Relaxed structures: Fm-3m MgSe(100) on Ia-3 La2O3(110)

12 cells of MgSe(100) on 2 of La2O3(110), with [010] along [001]; the film is strained by +4.0% and −2.0% in the plane and −0.2% along its normal. The learned potential PET-MAD placed the film on the substrate, for up to three pairs of terminations. DFT then relaxed up to 6 Å on each side of the interface, with the rest of the substrate held and the rest of the film rigid, and the same atoms of each slab alone.

The interface (80 La, 84 Mg, 120 O and 84 Se atoms), relaxed in r2SCAN+rVV10:
368
Lattice="6.5441 9.2548 0 -13.0883 9.2548 0 0 0 51.2" pbc="T T F"
La 1.867 5.608 6.89
O -7.515 10.188 6.941
O 2.301 10.188 6.941
La -1.405 14.863 6.89
O -3.95 8.563 6.986
O 5.866 8.563 6.986
O -5.606 5.542 7.073
La -1.835 7.83 7.097
La -8.379 12.456 7.13
La 1.437 12.456 7.13
O -8.879 14.797 7.073
La -5.107 17.085 7.097
O -0.43 5.976 7.181
O -3.702 15.231 7.181
O 2.182 3.456 7.293
La -5.23 10.528 7.292
La 4.586 10.528 7.292
O -1.09 12.711 7.293
O -2.876 3.511 7.388
O -6.148 12.766 7.388
O -10.645 9.176 8.606
O -0.828 9.176 8.606
La -5.065 7.072 8.688
La 4.751 7.072 8.688
O -7.581 6.875 8.77
O 2.235 6.875 8.77
O -0.577 2.401 8.915
La -1.573 4.601 8.911
O -3.849 11.656 8.915
La -4.845 13.856 8.911
O -2.661 6.83 9.011
La -8.212 9.248 8.962
La 1.604 9.248 8.962
O -5.933 16.084 9.011
La -11.321 11.447 9.223
La -1.505 11.446 9.223
O -8.82 11.604 9.243
O 0.996 11.604 9.243
O -5.814 9.372 9.258
O 4.002 9.372 9.258
O -2.71 3.474 10.834
O -5.479 5.976 10.823
La -1.453 7.955 10.802
O -5.982 12.729 10.834
O -8.751 15.23 10.823
La -4.725 17.21 10.802
O -0.543 5.659 10.944
O -3.815 14.914 10.944
La -1.475 1.429 10.999
La -7.994 6.041 11
La 1.822 6.041 11
La -4.747 10.683 10.999
O 2.224 3.686 11.072
O -8.95 8.359 11.136
O 0.866 8.359 11.136
O -1.048 12.94 11.072
La -5.077 3.617 11.209
O -12.203 10.138 11.151
O -2.386 10.138 11.151
La -8.349 12.872 11.209
O -5.649 9.246 12.681
O 4.167 9.246 12.681
La -1.823 4.759 12.752
O -2.488 7.166 12.77
La -5.095 14.014 12.752
O -5.76 16.421 12.77
O -9.032 11.274 12.891
O 0.784 11.274 12.891
La 1.636 2.314 12.981
La -4.908 6.941 12.981
La 4.908 6.941 12.981
La -1.636 11.569 12.981
O -0.784 2.609 13.07
O -4.056 11.863 13.07
O -7.328 6.716 13.191
O 2.488 6.716 13.191
La -7.994 9.123 13.209
La 1.822 9.123 13.209
O -4.167 4.636 13.281
O -7.439 13.891 13.281
La -1.45 1.025 14.756
O 2.377 3.726 14.827
O -0.895 5.52 14.842
La -4.722 10.28 14.756
O -0.895 12.981 14.827
O -4.167 14.775 14.842
O -12.047 10.208 14.917
O -2.231 10.208 14.917
La -1.822 7.834 14.985
La -8.367 12.462 14.985
La 1.45 12.462 14.985
La -5.095 17.089 14.985
O -4.313 7.937 15.127
O 5.503 7.937 15.127
O -9.265 8.241 15.052
O 0.551 8.241 15.052
O -7.095 10.424 15.142
O 2.721 10.424 15.142
La -8.367 5.916 15.213
La 1.45 5.916 15.213
O -4.056 4.558 16.688
O -7.328 13.812 16.688
O -1.041 2.271 16.777
La 1.45 2.446 16.76
O -4.313 11.525 16.777
La -1.822 11.7 16.76
O -7.095 7.071 16.899
O 2.721 7.071 16.899
La -1.636 4.627 16.988
La -8.18 9.255 16.988
La 1.636 9.255 16.988
La -4.908 13.882 16.988
O -9.265 11.438 17.078
O 0.551 11.438 17.078
La -4.722 6.809 17.217
O -2.231 6.984 17.199
La -7.994 16.064 17.217
O -5.503 16.239 17.199
O 0.784 4.697 17.288
O -2.488 13.952 17.288
La -4.722 3.339 18.764
O -9.265 8.085 18.834
O 0.551 8.085 18.834
O -12.047 10.572 18.849
O -2.231 10.572 18.849
La -7.994 12.594 18.764
O -7.095 10.269 18.924
O 2.721 10.269 18.924
La -1.45 1.42 18.992
La -7.994 6.048 18.992
La 1.822 6.048 18.992
La -4.722 10.675 18.992
O -2.377 3.735 19.135
O -5.649 5.528 19.149
O -4.314 8.302 19.06
O 5.503 8.302 19.06
O -5.649 12.99 19.135
O -8.921 14.783 19.149
La -11.639 8.23 19.22
La -1.822 8.23 19.22
O 0.812 4.637 20.683
La -8.408 9.374 20.731
O -9.096 11.771 20.709
O -2.356 13.88 20.687
La 1.461 9.403 20.819
O -2.486 6.653 20.937
O 0.841 11.819 20.856
O -5.757 15.903 20.924
La 1.605 2.303 21.007
La -4.896 6.912 20.992
La 4.895 6.984 20.98
O 2.472 7.273 21.037
La -1.596 11.572 20.973
O -7.297 7.233 21.05
O -0.841 2.067 21.24
La -1.49 4.48 21.229
O -0.899 9.263 21.234
O -4.006 11.363 21.166
La -4.675 13.787 21.174
O -10.754 9.238 21.309
La 1.782 5.713 22.744
O -7.436 10.184 22.727
La -7.944 5.683 22.797
O -8.862 14.867 22.825
O -4.194 8.322 22.911
O 5.604 8.345 22.886
La -8.334 12.541 22.881
O -5.455 5.589 22.992
O 2.445 10.219 23.027
O 2.263 3.367 23.066
La -1.799 7.899 23.055
La -5.129 10.529 23.095
La 1.438 12.475 23.126
O -5.852 12.851 23.063
La -5.15 17.071 23.086
O -2.755 3.678 23.19
O -0.633 5.821 23.207
O -1.059 12.542 23.178
O -3.764 15.035 23.204
La -1.713 1.319 23.386
O -0.538 9.441 24.241
O -7.461 7.191 24.456
O 2.244 7.179 24.477
O -0.371 2.803 24.634
O -10.762 9.415 24.627
O -6.23 15.531 24.635
La 4.658 6.997 24.702
La -5.16 7.204 24.758
La -8.273 9.335 24.805
La -1.631 4.716 24.908
O -8.822 11.631 24.861
La -4.837 13.861 24.869
La 1.699 9.3 25.048
O -3.806 11.479 24.951
La -1.426 11.337 25.114
La -11.159 11.56 25.096
O -2.726 6.924 25.243
O -5.919 9.517 25.153
O 4.329 9.196 25.419
O 0.901 11.726 25.426
Mg -4.781 10.532 26.325
Mg -2.503 7.347 27.154
Mg 4.916 9.262 27.258
Mg 0.965 12.118 27.337
Se -1.583 13.686 27.365
Se -4.157 4.979 27.704
Se -0.868 9.365 27.693
Se 3.295 6.391 27.829
Se -5.642 12.518 27.805
Se 0.113 1.854 27.934
Se -0.492 5.496 27.859
Se -8.69 8.149 27.917
Se -5.945 16.366 27.879
Se -4.925 8.54 27.982
Se -9.371 11.792 28.019
Mg -6.562 6.388 28.136
Se 2.752 10.349 28.077
Mg -11.028 9.338 28.209
Mg -7.71 14.052 28.183
Mg -3.583 15.151 28.194
Mg -2.203 3.249 28.302
Mg 1.75 4.236 28.303
Mg 1.01 7.701 28.25
Mg -7.139 10.31 28.292
Mg -1.075 9.569 30.437
Mg -4.31 4.939 30.647
Se 0.578 11.871 30.602
Mg -6.036 16.428 30.636
Mg 0.004 1.73 30.713
Mg -0.58 5.649 30.75
Se -6.566 6.357 30.705
Mg 3.396 6.535 30.679
Se -2.675 7.17 30.716
Mg -8.646 8.004 30.739
Mg -4.708 8.794 30.675
Se 4.941 8.752 30.711
Mg 2.706 10.263 30.723
Se -3.223 11.065 30.709
Mg -9.301 11.793 30.728
Mg -5.356 12.557 30.652
Mg -1.609 13.254 30.75
Se -7.598 14.095 30.749
Se -3.771 14.876 30.709
Se -2.141 3.348 30.804
Se 1.635 4.125 30.812
Se 1.108 7.935 30.764
Se -10.877 9.468 30.782
Se -7.034 10.268 30.801
Se 0.031 1.788 33.439
Mg -2.15 3.331 33.439
Mg 1.667 4.102 33.439
Se -4.332 4.873 33.439
Se -0.514 5.644 33.439
Mg -6.513 6.416 33.439
Se 3.303 6.416 33.439
Mg -2.696 7.187 33.439
Se -8.694 7.958 33.439
Mg 1.122 7.958 33.439
Se -4.877 8.729 33.439
Mg 4.939 8.729 33.439
Mg -10.876 9.501 33.439
Se -1.06 9.501 33.439
Mg -7.058 10.272 33.439
Se 2.758 10.272 33.439
Mg -3.241 11.043 33.439
Se -9.24 11.814 33.439
Mg 0.576 11.814 33.439
Se -5.422 12.585 33.439
Se -1.605 13.357 33.439
Mg -7.604 14.128 33.439
Mg -3.786 14.899 33.439
Se -5.968 16.442 33.439
Mg 0.031 1.788 36.158
Se -2.15 3.331 36.158
Se 1.667 4.102 36.158
Mg -4.332 4.873 36.158
Mg -0.514 5.644 36.158
Se -6.513 6.416 36.158
Mg 3.303 6.416 36.158
Se -2.696 7.187 36.158
Mg -8.694 7.958 36.158
Se 1.122 7.958 36.158
Mg -4.877 8.729 36.158
Se 4.939 8.729 36.158
Se -10.876 9.501 36.158
Mg -1.06 9.501 36.158
Se -7.058 10.272 36.158
Mg 2.758 10.272 36.158
Se -3.241 11.043 36.158
Mg -9.24 11.814 36.158
Se 0.576 11.814 36.158
Mg -5.422 12.585 36.158
Mg -1.605 13.357 36.158
Se -7.604 14.128 36.158
Se -3.786 14.899 36.158
Mg -5.968 16.442 36.158
Se 0.031 1.788 38.877
Mg -2.15 3.331 38.877
Mg 1.667 4.102 38.877
Se -4.332 4.873 38.877
Se -0.514 5.644 38.877
Mg -6.513 6.416 38.877
Se 3.303 6.416 38.877
Mg -2.696 7.187 38.877
Se -8.694 7.958 38.877
Mg 1.122 7.958 38.877
Se -4.877 8.729 38.877
Mg 4.939 8.729 38.877
Mg -10.876 9.501 38.877
Se -1.06 9.501 38.877
Mg -7.058 10.272 38.877
Se 2.758 10.272 38.877
Mg -3.241 11.043 38.877
Se -9.24 11.814 38.877
Mg 0.576 11.814 38.877
Se -5.422 12.585 38.877
Se -1.605 13.357 38.877
Mg -7.604 14.128 38.877
Mg -3.786 14.899 38.877
Se -5.968 16.442 38.877
Se -2.152 3.325 41.555
Se 1.666 4.096 41.555
Se -6.514 6.41 41.555
Se -2.697 7.181 41.555
Se 1.12 7.953 41.555
Se 4.938 8.724 41.555
Se -10.877 9.495 41.555
Se -7.06 10.266 41.555
Se -3.242 11.038 41.555
Se 0.575 11.809 41.555
Se -7.605 14.122 41.555
Se -3.788 14.894 41.555
Mg 0.038 1.796 41.657
Mg -4.324 4.88 41.657
Mg -0.507 5.652 41.657
Mg 3.311 6.423 41.657
Mg -8.687 7.965 41.657
Mg -4.87 8.737 41.657
Mg -1.052 9.508 41.657
Mg 2.765 10.279 41.657
Mg -9.232 11.822 41.657
Mg -5.415 12.593 41.657
Mg -1.598 13.364 41.657
Mg -5.96 16.449 41.657
Mg -2.146 3.334 44.173
Mg 1.671 4.105 44.173
Mg -6.509 6.419 44.173
Mg -2.691 7.19 44.173
Mg 1.126 7.961 44.173
Mg 4.944 8.733 44.173
Mg -10.871 9.504 44.173
Mg -7.054 10.275 44.173
Mg -3.237 11.046 44.173
Mg 0.581 11.818 44.173
Mg -7.599 14.131 44.173
Mg -3.782 14.902 44.173
Se 0.032 1.784 44.385
Se -4.331 4.869 44.385
Se -0.513 5.641 44.385
Se 3.304 6.412 44.385
Se -8.693 7.954 44.385
Se -4.876 8.725 44.385
Se -1.059 9.497 44.385
Se 2.759 10.268 44.385
Se -9.239 11.81 44.385
Se -5.421 12.582 44.385
Se -1.604 13.353 44.385
Se -5.967 16.438 44.385

The strained slab of Fm-3m MgSe(100) alone (84 Mg and 84 Se atoms), relaxed in r2SCAN+rVV10:
168
Lattice="6.5441 9.2548 0 -13.0883 9.2548 0 0 0 30.24" pbc="T T F"
Se 0.019 1.795 6.875
Se -4.343 4.88 6.875
Se -0.526 5.651 6.875
Se 3.291 6.423 6.875
Se -8.706 7.965 6.875
Se -4.889 8.736 6.875
Se -1.071 9.508 6.875
Se 2.746 10.279 6.875
Se -9.251 11.821 6.875
Se -5.434 12.593 6.875
Se -1.617 13.364 6.875
Se -5.979 16.449 6.875
Mg -2.161 3.34 7.107
Mg 1.657 4.111 7.107
Mg -6.523 6.425 7.107
Mg -2.706 7.196 7.107
Mg 1.111 7.967 7.107
Mg 4.929 8.738 7.107
Mg -10.886 9.51 7.107
Mg -7.069 10.281 7.107
Mg -3.252 11.052 7.107
Mg 0.566 11.823 7.107
Mg -7.614 14.137 7.107
Mg -3.797 14.908 7.107
Mg 0.02 1.797 9.62
Mg -4.342 4.882 9.62
Mg -0.525 5.654 9.62
Mg 3.293 6.425 9.62
Mg -8.705 7.967 9.62
Mg -4.888 8.738 9.62
Mg -1.07 9.51 9.62
Mg 2.747 10.281 9.62
Mg -9.25 11.823 9.62
Mg -5.433 12.595 9.62
Mg -1.615 13.366 9.62
Mg -5.978 16.451 9.62
Se -2.162 3.338 9.713
Se 1.655 4.109 9.713
Se -6.525 6.423 9.713
Se -2.707 7.194 9.713
Se 1.11 7.966 9.713
Se 4.927 8.737 9.713
Se -10.888 9.508 9.713
Se -7.07 10.279 9.713
Se -3.253 11.05 9.713
Se 0.565 11.822 9.713
Se -7.615 14.136 9.713
Se -3.798 14.907 9.713
Se 0.02 1.798 12.401
Mg -2.162 3.341 12.401
Mg 1.656 4.112 12.401
Se -4.343 4.883 12.401
Se -0.526 5.654 12.401
Mg -6.524 6.425 12.401
Se 3.292 6.425 12.401
Mg -2.707 7.197 12.401
Se -8.706 7.968 12.401
Mg 1.11 7.968 12.401
Se -4.888 8.739 12.401
Mg 4.928 8.739 12.401
Mg -10.887 9.51 12.401
Se -1.071 9.51 12.401
Mg -7.07 10.282 12.401
Se 2.746 10.282 12.401
Mg -3.252 11.053 12.401
Se -9.251 11.824 12.401
Mg 0.565 11.824 12.401
Se -5.434 12.595 12.401
Se -1.616 13.367 12.401
Mg -7.615 14.138 12.401
Mg -3.798 14.909 12.401
Se -5.979 16.451 12.401
Mg 0.02 1.798 15.12
Se -2.162 3.341 15.12
Se 1.656 4.112 15.12
Mg -4.343 4.883 15.12
Mg -0.526 5.654 15.12
Se -6.524 6.425 15.12
Mg 3.292 6.425 15.12
Se -2.707 7.197 15.12
Mg -8.706 7.968 15.12
Se 1.11 7.968 15.12
Mg -4.888 8.739 15.12
Se 4.928 8.739 15.12
Se -10.887 9.51 15.12
Mg -1.071 9.51 15.12
Se -7.07 10.282 15.12
Mg 2.746 10.282 15.12
Se -3.252 11.053 15.12
Mg -9.251 11.824 15.12
Se 0.565 11.824 15.12
Mg -5.434 12.595 15.12
Mg -1.616 13.367 15.12
Se -7.615 14.138 15.12
Se -3.798 14.909 15.12
Mg -5.979 16.451 15.12
Se 0.02 1.798 17.839
Mg -2.162 3.341 17.839
Mg 1.656 4.112 17.839
Se -4.343 4.883 17.839
Se -0.526 5.654 17.839
Mg -6.524 6.425 17.839
Se 3.292 6.425 17.839
Mg -2.707 7.197 17.839
Se -8.706 7.968 17.839
Mg 1.11 7.968 17.839
Se -4.888 8.739 17.839
Mg 4.928 8.739 17.839
Mg -10.887 9.51 17.839
Se -1.071 9.51 17.839
Mg -7.07 10.282 17.839
Se 2.746 10.282 17.839
Mg -3.252 11.053 17.839
Se -9.251 11.824 17.839
Mg 0.565 11.824 17.839
Se -5.434 12.595 17.839
Se -1.616 13.367 17.839
Mg -7.615 14.138 17.839
Mg -3.798 14.909 17.839
Se -5.979 16.451 17.839
Se -2.163 3.335 20.517
Se 1.654 4.106 20.517
Se -6.526 6.42 20.517
Se -2.708 7.191 20.517
Se 1.109 7.963 20.517
Se 4.926 8.734 20.517
Se -10.888 9.505 20.517
Se -7.071 10.276 20.517
Se -3.254 11.047 20.517
Se 0.564 11.819 20.517
Se -7.616 14.132 20.517
Se -3.799 14.904 20.517
Mg 0.027 1.805 20.619
Mg -4.336 4.89 20.619
Mg -0.518 5.662 20.619
Mg 3.299 6.433 20.619
Mg -8.698 7.975 20.619
Mg -4.881 8.746 20.619
Mg -1.064 9.518 20.619
Mg 2.754 10.289 20.619
Mg -9.244 11.831 20.619
Mg -5.426 12.603 20.619
Mg -1.609 13.374 20.619
Mg -5.972 16.459 20.619
Mg -2.157 3.344 23.134
Mg 1.66 4.115 23.134
Mg -6.52 6.429 23.134
Mg -2.702 7.2 23.134
Mg 1.115 7.971 23.134
Mg 4.932 8.742 23.134
Mg -10.883 9.514 23.134
Mg -7.065 10.285 23.134
Mg -3.248 11.056 23.134
Mg 0.57 11.827 23.134
Mg -7.611 14.141 23.134
Mg -3.793 14.912 23.134
Se 0.021 1.794 23.346
Se -4.342 4.879 23.346
Se -0.524 5.65 23.346
Se 3.293 6.421 23.346
Se -8.705 7.964 23.346
Se -4.887 8.735 23.346
Se -1.07 9.506 23.346
Se 2.748 10.278 23.346
Se -9.25 11.82 23.346
Se -5.433 12.591 23.346
Se -1.615 13.363 23.346
Se -5.978 16.448 23.346

The interface (80 La, 84 Mg, 120 O and 84 Se atoms), relaxed in r2SCAN+rVV10:
368
Lattice="6.5441 9.2548 0 -13.0883 9.2548 0 0 0 50.4" pbc="T T F"
O 0.89 4.561 6.512
O -2.382 13.815 6.512
La -8.377 9.527 6.568
La 1.439 9.527 6.568
O -8.988 11.761 6.58
O 0.828 11.761 6.58
O -2.701 6.402 6.712
O -5.974 15.656 6.712
La 1.665 2.4 6.8
La -4.869 6.988 6.773
O -7.165 7.501 6.792
O 2.652 7.501 6.792
La -1.607 11.655 6.8
La -8.14 16.243 6.773
O -0.659 2.122 7.049
La -1.365 4.477 6.958
O -3.931 11.377 7.049
La -4.638 13.732 6.958
O -10.521 9.3 7.123
O -0.705 9.3 7.123
La -8 5.77 8.289
La 1.816 5.771 8.289
O -5.491 5.663 8.495
O -4.188 8.332 8.455
O 5.628 8.331 8.455
O -7.461 10.192 8.541
O 2.355 10.192 8.541
O -8.764 14.918 8.495
La -1.796 7.83 8.578
La -5.069 17.084 8.578
La -8.335 12.527 8.675
La 1.481 12.527 8.675
O 2.262 3.368 8.82
O -2.686 3.611 8.771
O -0.551 5.779 8.772
O -1.01 12.623 8.82
O -5.958 12.866 8.771
O -3.823 15.034 8.772
La -1.785 1.32 8.886
La -5.057 10.575 8.886
O -7.58 6.903 10.435
O 2.236 6.903 10.435
O -10.604 9.168 10.37
O -0.788 9.168 10.37
La -5.093 7.082 10.467
La 4.723 7.082 10.467
O -0.532 2.456 10.593
O -3.804 11.711 10.593
La -1.616 4.638 10.673
O -2.722 6.813 10.723
La -8.191 9.261 10.673
La 1.626 9.261 10.673
La -4.888 13.893 10.673
O -5.994 16.067 10.723
La -11.262 11.44 10.883
La -1.446 11.44 10.883
O -8.776 11.613 10.883
O 1.04 11.613 10.883
O -5.745 9.308 10.966
O 4.071 9.308 10.966
La -11.266 7.966 12.424
La -1.45 7.966 12.424
O -2.721 3.458 12.495
O -5.503 5.945 12.51
O -5.993 12.713 12.495
O -8.775 15.2 12.51
O -0.551 5.642 12.585
O -3.823 14.896 12.585
La -1.45 1.42 12.653
O 2.231 3.675 12.72
La -7.994 6.048 12.653
La 1.822 6.048 12.653
La -4.722 10.675 12.653
O -1.041 12.929 12.72
O -8.921 8.362 12.795
O 0.895 8.362 12.795
O -12.193 10.156 12.81
O -2.377 10.156 12.81
La -5.095 3.602 12.881
La -8.367 12.857 12.881
La -1.823 4.759 14.428
O -2.488 7.166 14.446
O -5.649 9.246 14.356
O 4.167 9.246 14.356
La -5.095 14.014 14.428
O -5.76 16.421 14.446
O -9.032 11.274 14.567
O 0.784 11.274 14.567
La 1.636 2.314 14.656
O -0.784 2.609 14.746
La -4.908 6.941 14.656
La 4.908 6.941 14.656
La -1.636 11.569 14.656
O -4.056 11.863 14.746
O -7.328 6.716 14.867
O 2.488 6.716 14.867
La -7.994 9.123 14.885
La 1.822 9.123 14.885
O -4.167 4.636 14.956
O -7.439 13.891 14.956
La -1.45 1.025 16.432
La -4.722 10.28 16.432
O 2.377 3.726 16.503
O -0.895 5.52 16.517
O -0.895 12.981 16.503
O -4.167 14.775 16.517
O -12.047 10.208 16.592
O -2.231 10.208 16.592
La -1.822 7.834 16.66
O -9.265 8.241 16.728
O 0.551 8.241 16.728
La -8.367 12.462 16.66
La 1.45 12.462 16.66
La -5.095 17.089 16.66
O -4.313 7.937 16.803
O 5.503 7.937 16.803
O -7.095 10.424 16.817
O 2.721 10.424 16.817
La -8.367 5.916 16.888
La 1.45 5.916 16.888
La 1.45 2.446 18.435
O -4.056 4.558 18.363
La -1.822 11.7 18.435
O -7.328 13.812 18.363
O -1.041 2.271 18.453
O -4.313 11.525 18.453
O -7.095 7.071 18.574
O 2.721 7.071 18.574
La -1.636 4.627 18.664
La -8.18 9.255 18.664
La 1.636 9.255 18.664
La -4.908 13.882 18.664
O -9.265 11.438 18.753
O 0.551 11.438 18.753
La -4.722 6.809 18.892
O -2.231 6.984 18.874
La -7.994 16.064 18.892
O -5.503 16.239 18.874
O 0.784 4.697 18.964
O -2.488 13.952 18.964
La -4.728 3.368 20.421
O 0.513 8.056 20.46
O 2.726 10.288 20.518
La -7.97 12.584 20.481
La 1.848 6.032 20.621
O -9.256 8.111 20.551
O -12.056 10.616 20.567
O -2.209 10.563 20.555
La -1.48 1.46 20.692
La -8.013 6.038 20.684
O -4.314 8.327 20.663
O 5.529 8.333 20.687
O -7.088 10.248 20.677
La -4.698 10.68 20.673
O -5.721 5.559 20.758
O -5.601 12.997 20.771
O -8.89 14.759 20.785
O -2.359 3.796 20.864
La -1.855 8.204 20.872
La -11.65 8.279 20.851
O 0.953 4.63 22.343
La 1.45 9.357 22.347
O 0.732 11.755 22.346
La -8.392 9.361 22.518
O -9.114 11.745 22.488
O -2.606 6.639 22.608
O 2.57 7.282 22.639
O -2.247 13.834 22.561
O -5.654 15.936 22.562
La 1.587 2.351 22.725
La -5.003 6.995 22.66
La -8.148 16.184 22.663
La -1.59 11.484 22.751
O -0.786 2.207 22.904
O -7.471 7.211 22.877
O -3.981 11.361 22.921
La -4.732 13.723 22.893
La -1.388 4.589 23.009
O -0.928 9.213 23.014
O -10.704 9.264 23.055
O 2.764 10.377 23.902
O -5.657 5.295 24.049
O -6.303 12.51 23.957
O 5.851 8.52 24.19
O -4.175 8.599 24.186
La 1.87 5.8 24.325
O -0.369 6.282 24.338
O -8.826 14.668 24.3
La -1.934 7.88 24.545
La 1.643 12.444 24.46
La -1.362 14.73 24.459
La -5.115 17.053 24.532
La -8.453 12.484 24.614
La -5.233 10.539 24.735
La 4.776 10.481 24.733
O -7.542 10.076 24.844
O 1.914 3.502 24.9
O -4.008 14.972 24.924
O -2.529 3.572 25.045
O -0.654 12.245 24.995
Mg -7.878 9.732 26.73
Mg 1.474 3.52 26.779
Mg -4.37 14.692 26.829
Mg -0.514 11.765 26.883
Mg -2.43 3.882 26.962
Se -9.45 7.815 27.333
Se -1.906 9.6 27.348
Se 2.105 10.096 27.267
Se -5.939 12.598 27.338
Se -0.415 1.872 27.481
Se -4.972 4.854 27.472
Se -1.172 6.033 27.482
Se 2.631 6.201 27.481
Se -6.601 16.511 27.465
Se -5.585 8.711 27.551
Se -9.509 11.632 27.616
Se -2.175 13.554 27.658
Mg -3.54 7.095 27.849
Mg 0.548 8.022 27.767
Mg 4.1 8.393 27.778
Mg -8.057 14.283 27.777
Mg -7.019 6.493 27.899
Mg -11.381 9.576 27.886
Mg -3.696 11.407 27.959
Mg 2.17 10.386 30.115
Se -2.738 3.363 30.177
Mg -4.985 4.714 30.23
Mg -1.124 5.639 30.206
Mg -0.57 1.891 30.266
Se 1.072 4.086 30.298
Mg 2.585 6.291 30.301
Mg -9.325 7.937 30.313
Se 0.523 8.005 30.32
Se 4.322 8.747 30.289
Mg -5.531 8.804 30.313
Mg -1.661 9.532 30.301
Mg -9.787 11.83 30.323
Se -0.074 11.787 30.257
Mg -6.063 12.561 30.273
Se -8.188 14.164 30.321
Se -4.403 14.912 30.319
Mg -6.517 16.457 30.281
Se -7.098 6.442 30.398
Se -3.314 7.26 30.37
Se -11.491 9.509 30.378
Se -7.676 10.263 30.374
Se -3.86 11.063 30.4
Mg -2.19 13.455 30.358
Se -0.577 1.805 33.027
Mg -2.758 3.348 33.027
Mg 1.06 4.119 33.027
Se -4.939 4.89 33.027
Se -1.122 5.662 33.027
Mg -7.121 6.433 33.027
Se 2.696 6.433 33.027
Mg -3.303 7.204 33.027
Se -9.302 7.975 33.027
Mg 0.514 7.975 33.027
Se -5.485 8.746 33.027
Mg 4.332 8.746 33.027
Mg -11.483 9.518 33.027
Se -1.667 9.518 33.027
Mg -7.666 10.289 33.027
Se 2.15 10.289 33.027
Mg -3.849 11.06 33.027
Se -9.847 11.831 33.027
Mg -0.031 11.831 33.027
Se -6.03 12.603 33.027
Se -2.212 13.374 33.027
Mg -8.211 14.145 33.027
Mg -4.394 14.916 33.027
Se -6.575 16.459 33.027
Mg -0.577 1.805 35.745
Se -2.758 3.348 35.745
Se 1.06 4.119 35.745
Mg -4.939 4.89 35.745
Mg -1.122 5.662 35.745
Se -7.121 6.433 35.745
Mg 2.696 6.433 35.745
Se -3.303 7.204 35.745
Mg -9.302 7.975 35.745
Se 0.514 7.975 35.745
Mg -5.485 8.746 35.745
Se 4.332 8.746 35.745
Se -11.483 9.518 35.745
Mg -1.667 9.518 35.745
Se -7.666 10.289 35.745
Mg 2.15 10.289 35.745
Se -3.849 11.06 35.745
Mg -9.847 11.831 35.745
Se -0.031 11.831 35.745
Mg -6.03 12.603 35.745
Mg -2.212 13.374 35.745
Se -8.211 14.145 35.745
Se -4.394 14.916 35.745
Mg -6.575 16.459 35.745
Se -0.577 1.805 38.465
Mg -2.758 3.348 38.465
Mg 1.06 4.119 38.465
Se -4.939 4.89 38.465
Se -1.122 5.662 38.465
Mg -7.121 6.433 38.465
Se 2.696 6.433 38.465
Mg -3.303 7.204 38.465
Se -9.302 7.975 38.465
Mg 0.514 7.975 38.465
Se -5.485 8.746 38.465
Mg 4.332 8.746 38.465
Mg -11.483 9.518 38.465
Se -1.667 9.518 38.465
Mg -7.666 10.289 38.465
Se 2.15 10.289 38.465
Mg -3.849 11.06 38.465
Se -9.847 11.831 38.465
Mg -0.031 11.831 38.465
Se -6.03 12.603 38.465
Se -2.212 13.374 38.465
Mg -8.211 14.145 38.465
Mg -4.394 14.916 38.465
Se -6.575 16.459 38.465
Se -2.759 3.342 41.143
Se 1.058 4.114 41.143
Se -7.122 6.427 41.143
Se -3.304 7.199 41.143
Se 0.513 7.97 41.143
Se 4.33 8.741 41.143
Se -11.485 9.512 41.143
Se -7.667 10.284 41.143
Se -3.85 11.055 41.143
Se -0.033 11.826 41.143
Se -8.213 14.14 41.143
Se -4.395 14.911 41.143
Mg -0.569 1.813 41.244
Mg -4.932 4.898 41.244
Mg -1.114 5.669 41.244
Mg 2.703 6.44 41.244
Mg -9.295 7.982 41.244
Mg -5.477 8.754 41.244
Mg -1.66 9.525 41.244
Mg 2.158 10.296 41.244
Mg -9.84 11.839 41.244
Mg -6.022 12.61 41.244
Mg -2.205 13.381 41.244
Mg -6.568 16.466 41.244
Mg -2.753 3.351 43.76
Mg 1.064 4.122 43.76
Mg -7.116 6.436 43.76
Mg -3.299 7.207 43.76
Mg 0.519 7.978 43.76
Mg 4.336 8.75 43.76
Mg -11.479 9.521 43.76
Mg -7.661 10.292 43.76
Mg -3.844 11.063 43.76
Mg -0.027 11.835 43.76
Mg -8.207 14.148 43.76
Mg -4.389 14.92 43.76
Se -0.575 1.801 43.972
Se -4.938 4.886 43.972
Se -1.121 5.658 43.972
Se 2.697 6.429 43.972
Se -9.301 7.971 43.972
Se -5.483 8.742 43.972
Se -1.666 9.514 43.972
Se 2.151 10.285 43.972
Se -9.846 11.827 43.972
Se -6.029 12.599 43.972
Se -2.211 13.37 43.972
Se -6.574 16.455 43.972
